Relaxed structures from a DFT study of CH3CHCH adsorbed on Si-terminated C54-TiSi2(111)

They can include metastable forms and reference structures, such as a clean host or a free molecule. Learned potentials proposed many of the starting structures, and made any amorphous part.

A slab (C3H5Si48Ti24), relaxed in rev-vdW-DF2 with the first 30 atoms held:
80
Lattice="11.8869 0 0 -3.2621 11.4608 0 0 0 25" pbc="T T F"
Si 0.07 2.651 6
Si 6.014 2.651 6
Si 2.945 6.471 6
Si 8.889 6.471 6
Si -0.123 10.292 6
Si 5.82 10.292 6
Si 3.042 1.896 6.934
Si 8.986 1.896 6.934
Si -0.026 5.716 6.934
Si 5.917 5.716 6.934
Si 2.849 9.536 6.934
Si 8.792 9.536 6.934
Ti 5.072 0.384 7.256
Ti 11.016 0.384 7.256
Ti 2.004 4.204 7.256
Ti 7.947 4.204 7.256
Ti -1.065 8.024 7.256
Ti 4.879 8.024 7.256
Ti -0.968 3.448 8.19
Ti 4.975 3.448 8.19
Ti 1.907 7.269 8.19
Ti 7.85 7.269 8.19
Ti -1.162 11.089 8.19
Ti 4.782 11.089 8.19
Si 1.062 1.936 8.512
Si 7.005 1.936 8.512
Si 3.937 5.757 8.512
Si 9.88 5.757 8.512
Si 0.868 9.577 8.512
Si 6.812 9.577 8.512
Si 9.939 1.206 9.448
Si 4.005 1.216 9.459
Si 0.918 5.032 9.457
Si 6.874 5.03 9.457
Si -2.141 8.848 9.458
Si 3.805 8.844 9.458
Si 8.867 3.447 9.72
Si 2.9 3.457 9.734
Si -0.148 7.275 9.732
Si 5.8 7.271 9.729
Si 2.731 11.089 9.732
Si 8.665 11.094 9.721
Si 5.924 2.714 10.541
Si 2.818 6.505 10.527
Si 8.762 6.524 10.541
Si -0.234 10.333 10.542
Si 5.689 10.332 10.549
Si -0.03 2.733 10.601
Ti 1.988 1.174 11.112
Ti 7.951 1.184 11.125
Ti -1.097 5.012 11.095
Ti 4.871 5.005 11.126
Ti 1.8 8.813 11.123
Ti 7.739 8.818 11.123
Ti 4.948 0.436 11.9
Ti 10.87 0.41 11.894
Ti 7.832 4.251 11.899
Ti -1.2 8.079 11.9
Ti 4.753 8.085 11.89
Ti 1.883 4.226 11.984
Si 3.856 2.736 12.176
Si 9.855 2.757 12.219
Si -2.311 10.362 12.228
Si 0.744 6.553 12.253
Si 6.702 6.557 12.261
Si 3.634 10.379 12.256
Si 6.182 2.57 12.907
Si 9.043 6.413 12.9
Si 3.079 6.468 12.869
Si 0.02 10.249 12.907
Si 5.972 10.23 12.918
Si 0.278 2.297 12.998
C 1.003 3.544 14.149
H 2.863 2.542 14.45
H 0.372 4.361 14.519
C 2.32 3.485 14.578
H 3.982 4.648 15.332
C 2.928 4.432 15.566
H 2.376 5.381 15.623
H 2.913 3.967 16.567

A slab (C3H5Si48Ti24), relaxed in rev-vdW-DF2 with the first 30 atoms held:
80
Lattice="11.8869 0 0 -3.2621 11.4608 0 0 0 25" pbc="T T F"
Si 0.07 2.651 6
Si 6.014 2.651 6
Si 2.945 6.471 6
Si 8.889 6.471 6
Si -0.123 10.292 6
Si 5.82 10.292 6
Si 3.042 1.896 6.934
Si 8.986 1.896 6.934
Si -0.026 5.716 6.934
Si 5.917 5.716 6.934
Si 2.849 9.536 6.934
Si 8.792 9.536 6.934
Ti 5.072 0.384 7.256
Ti 11.016 0.384 7.256
Ti 2.004 4.204 7.256
Ti 7.947 4.204 7.256
Ti -1.065 8.024 7.256
Ti 4.879 8.024 7.256
Ti -0.968 3.448 8.19
Ti 4.975 3.448 8.19
Ti 1.907 7.269 8.19
Ti 7.85 7.269 8.19
Ti -1.162 11.089 8.19
Ti 4.782 11.089 8.19
Si 1.062 1.936 8.512
Si 7.005 1.936 8.512
Si 3.937 5.757 8.512
Si 9.88 5.757 8.512
Si 0.868 9.577 8.512
Si 6.812 9.577 8.512
Si 0.925 5.03 9.449
Si 3.994 1.208 9.457
Si 9.941 1.206 9.459
Si 6.886 5.033 9.46
Si 3.793 8.85 9.454
Si -2.139 8.85 9.454
Si 2.911 3.452 9.715
Si 8.872 3.451 9.735
Si -0.142 7.272 9.717
Si 2.73 11.095 9.734
Si 8.674 11.093 9.727
Si 5.769 7.266 9.753
Si -0.063 2.698 10.545
Si 5.906 2.684 10.537
Si 8.803 6.531 10.516
Si -0.251 10.349 10.538
Si 5.701 10.327 10.515
Si 2.85 6.555 10.617
Ti 1.986 1.182 11.121
Ti 7.937 1.165 11.13
Ti -1.062 5.012 11.137
Ti 4.863 4.977 11.078
Ti 1.773 8.835 11.088
Ti 7.757 8.821 11.137
Ti 4.933 0.441 11.898
Ti 10.893 0.451 11.888
Ti 1.856 4.232 11.886
Ti 7.815 4.27 11.895
Ti -1.179 8.082 11.887
Ti 4.75 8.034 12.013
Si 3.82 2.726 12.223
Si 0.849 6.592 12.228
Si 9.758 2.742 12.256
Si 6.651 6.548 12.32
Si -2.313 10.383 12.263
Si 3.604 10.365 12.254
Si 0.211 2.598 12.913
Si 6.15 2.621 12.902
Si 9.011 6.433 12.873
Si 0.027 10.238 12.897
Si 5.929 10.318 12.853
Si 3.134 6.075 13.042
C 4.095 7.25 14.037
C 5.53 7.051 14.19
H 5.791 5.98 14.312
H 3.61 8.023 14.641
H 7.35 7.942 15.019
C 6.267 7.896 15.213
H 5.884 8.928 15.234
H 6.123 7.465 16.218

A slab (C3H5Si48Ti24), relaxed in rev-vdW-DF2 with the first 30 atoms held:
80
Lattice="11.8869 0 0 -3.2621 11.4608 0 0 0 25" pbc="T T F"
Si 0.07 2.651 6
Si 6.014 2.651 6
Si 2.945 6.471 6
Si 8.889 6.471 6
Si -0.123 10.292 6
Si 5.82 10.292 6
Si 3.042 1.896 6.934
Si 8.986 1.896 6.934
Si -0.026 5.716 6.934
Si 5.917 5.716 6.934
Si 2.849 9.536 6.934
Si 8.792 9.536 6.934
Ti 5.072 0.384 7.256
Ti 11.016 0.384 7.256
Ti 2.004 4.204 7.256
Ti 7.947 4.204 7.256
Ti -1.065 8.024 7.256
Ti 4.879 8.024 7.256
Ti -0.968 3.448 8.19
Ti 4.975 3.448 8.19
Ti 1.907 7.269 8.19
Ti 7.85 7.269 8.19
Ti -1.162 11.089 8.19
Ti 4.782 11.089 8.19
Si 1.062 1.936 8.512
Si 7.005 1.936 8.512
Si 3.937 5.757 8.512
Si 9.88 5.757 8.512
Si 0.868 9.577 8.512
Si 6.812 9.577 8.512
Si 3.995 1.232 9.456
Si 9.951 1.214 9.45
Si 0.927 5.026 9.456
Si 6.869 5.02 9.451
Si -2.14 8.839 9.458
Si 3.798 8.858 9.457
Si 8.859 3.45 9.739
Si 2.921 3.458 9.714
Si -0.151 7.261 9.73
Si 5.794 7.27 9.723
Si 2.705 11.116 9.724
Si 8.679 11.092 9.734
Si -0.046 2.69 10.54
Si 2.817 6.523 10.541
Si 8.761 6.501 10.545
Si -0.248 10.356 10.515
Si 5.746 10.352 10.536
Si 5.894 2.712 10.636
Ti 2.009 1.192 11.137
Ti 7.965 1.182 11.094
Ti -1.073 4.989 11.128
Ti 4.85 5.019 11.056
Ti 1.787 8.82 11.124
Ti 7.75 8.807 11.129
Ti 10.877 0.437 11.897
Ti 1.897 4.24 11.891
Ti 7.777 4.213 11.922
Ti -1.208 8.057 11.904
Ti 4.761 8.058 11.902
Ti 4.972 0.418 12.018
Si 3.683 10.338 12.104
Si 0.766 6.54 12.243
Si 6.704 6.532 12.245
Si 9.752 2.729 12.294
Si 3.963 2.796 12.256
Si -2.314 10.382 12.261
Si 0.017 10.183 12.842
Si 0.211 2.606 12.896
Si 3.108 6.402 12.9
Si 9.034 6.372 12.905
Si 5.994 10.189 12.903
Si 6.249 2.49 13.139
C 6.095 0.916 14.144
H 7.021 0.394 14.423
C 4.905 0.414 14.649
H 4.011 1.047 14.601
H 2.334 9.941 15.342
C 1.61 10.723 15.618
H 0.615 10.262 15.693
H 1.877 11.085 16.627

A slab (C3H5Si48Ti24), relaxed in rev-vdW-DF2 with the first 30 atoms held:
80
Lattice="11.8869 0 0 -3.2621 11.4608 0 0 0 25" pbc="T T F"
Si 0.07 2.651 6
Si 6.014 2.651 6
Si 2.945 6.471 6
Si 8.889 6.471 6
Si -0.123 10.292 6
Si 5.82 10.292 6
Si 3.042 1.896 6.934
Si 8.986 1.896 6.934
Si -0.026 5.716 6.934
Si 5.917 5.716 6.934
Si 2.849 9.536 6.934
Si 8.792 9.536 6.934
Ti 5.072 0.384 7.256
Ti 11.016 0.384 7.256
Ti 2.004 4.204 7.256
Ti 7.947 4.204 7.256
Ti -1.065 8.024 7.256
Ti 4.879 8.024 7.256
Ti -0.968 3.448 8.19
Ti 4.975 3.448 8.19
Ti 1.907 7.269 8.19
Ti 7.85 7.269 8.19
Ti -1.162 11.089 8.19
Ti 4.782 11.089 8.19
Si 1.062 1.936 8.512
Si 7.005 1.936 8.512
Si 3.937 5.757 8.512
Si 9.88 5.757 8.512
Si 0.868 9.577 8.512
Si 6.812 9.577 8.512
Si 6.864 5.033 9.448
Si 3.995 1.212 9.45
Si 9.954 1.212 9.462
Si 0.926 5.027 9.458
Si -2.137 8.846 9.459
Si 3.799 8.851 9.455
Si 2.927 3.454 9.718
Si -0.146 7.272 9.728
Si 5.796 7.277 9.727
Si 2.717 11.097 9.715
Si 8.679 11.091 9.736
Si 8.838 3.441 9.76
Si -0.016 2.703 10.504
Si 2.816 6.532 10.537
Si 8.771 6.501 10.52
Si -0.255 10.343 10.545
Si 5.709 10.327 10.532
Si 5.919 2.737 10.623
Ti 2.007 1.196 11.145
Ti 7.936 1.162 11.079
Ti 4.842 5.021 11.076
Ti 1.791 8.826 11.121
Ti 7.745 8.808 11.126
Ti -1.067 4.988 11.152
Ti 4.931 0.418 11.891
Ti 10.878 0.452 11.894
Ti 1.9 4.265 11.886
Ti -1.185 8.093 11.889
Ti 4.732 8.082 11.892
Ti 7.788 4.232 11.996
Si 3.935 2.776 12.233
Si 6.668 6.556 12.248
Si 3.632 10.369 12.222
Si 0.756 6.562 12.256
Si -2.323 10.387 12.253
Si 9.672 2.712 12.434
Si 0.159 2.655 12.854
Si 3.098 6.415 12.895
Si 8.983 6.515 12.863
Si 0.018 10.243 12.912
Si 5.969 10.234 12.889
Si 6.242 2.229 13.066
C 7.175 3.488 13.985
C 8.639 3.282 14.186
H 6.657 4.21 14.625
H 9.123 4.175 14.611
H 8.573 1.131 14.668
C 8.974 2.067 15.084
H 10.057 1.944 15.234
H 8.497 2.232 16.065

A slab (C3H5Si48Ti24), relaxed in rev-vdW-DF2 with the first 30 atoms held:
80
Lattice="11.8869 0 0 -3.2621 11.4608 0 0 0 25" pbc="T T F"
Si 0.07 2.651 6
Si 6.014 2.651 6
Si 2.945 6.471 6
Si 8.889 6.471 6
Si -0.123 10.292 6
Si 5.82 10.292 6
Si 3.042 1.896 6.934
Si 8.986 1.896 6.934
Si -0.026 5.716 6.934
Si 5.917 5.716 6.934
Si 2.849 9.536 6.934
Si 8.792 9.536 6.934
Ti 5.072 0.384 7.256
Ti 11.016 0.384 7.256
Ti 2.004 4.204 7.256
Ti 7.947 4.204 7.256
Ti -1.065 8.024 7.256
Ti 4.879 8.024 7.256
Ti -0.968 3.448 8.19
Ti 4.975 3.448 8.19
Ti 1.907 7.269 8.19
Ti 7.85 7.269 8.19
Ti -1.162 11.089 8.19
Ti 4.782 11.089 8.19
Si 1.062 1.936 8.512
Si 7.005 1.936 8.512
Si 3.937 5.757 8.512
Si 9.88 5.757 8.512
Si 0.868 9.577 8.512
Si 6.812 9.577 8.512
Si 9.937 1.202 9.448
Si 4.003 1.216 9.454
Si 0.924 5.032 9.454
Si 6.871 5.025 9.46
Si -2.146 8.849 9.456
Si 3.806 8.844 9.457
Si 8.867 3.445 9.719
Si -0.152 7.278 9.719
Si 5.798 7.267 9.728
Si 2.732 11.09 9.733
Si 8.665 11.097 9.718
Si 2.908 3.458 9.751
Si 5.905 2.7 10.544
Si 2.823 6.507 10.538
Si 8.757 6.522 10.541
Si -0.232 10.329 10.541
Si -0.029 2.737 10.612
Si 5.689 10.331 10.55
Ti 1.993 1.165 11.095
Ti 7.949 1.185 11.125
Ti -1.097 5.018 11.084
Ti 4.863 4.998 11.136
Ti 1.806 8.822 11.121
Ti 7.738 8.817 11.124
Ti 4.94 0.438 11.897
Ti 10.88 0.405 11.895
Ti 7.839 4.246 11.9
Ti -1.202 8.078 11.893
Ti 4.749 8.085 11.893
Ti 1.843 4.259 11.987
Si 3.827 2.729 12.216
Si 9.878 2.763 12.234
Si 0.761 6.574 12.199
Si -2.303 10.361 12.222
Si 6.703 6.555 12.253
Si 3.638 10.392 12.26
Si 6.161 2.596 12.904
Si 9.042 6.417 12.9
Si 3.11 6.45 12.884
Si 0.026 10.238 12.907
Si 5.973 10.234 12.919
Si 0.308 2.254 12.986
C 1.193 3.315 14.232
H -0.154 4.955 14.309
H 2.084 2.869 14.693
C 0.799 4.551 14.668
H 1.51 6.393 15.54
C 1.47 5.315 15.762
H 2.489 4.951 15.954
H 0.881 5.208 16.69
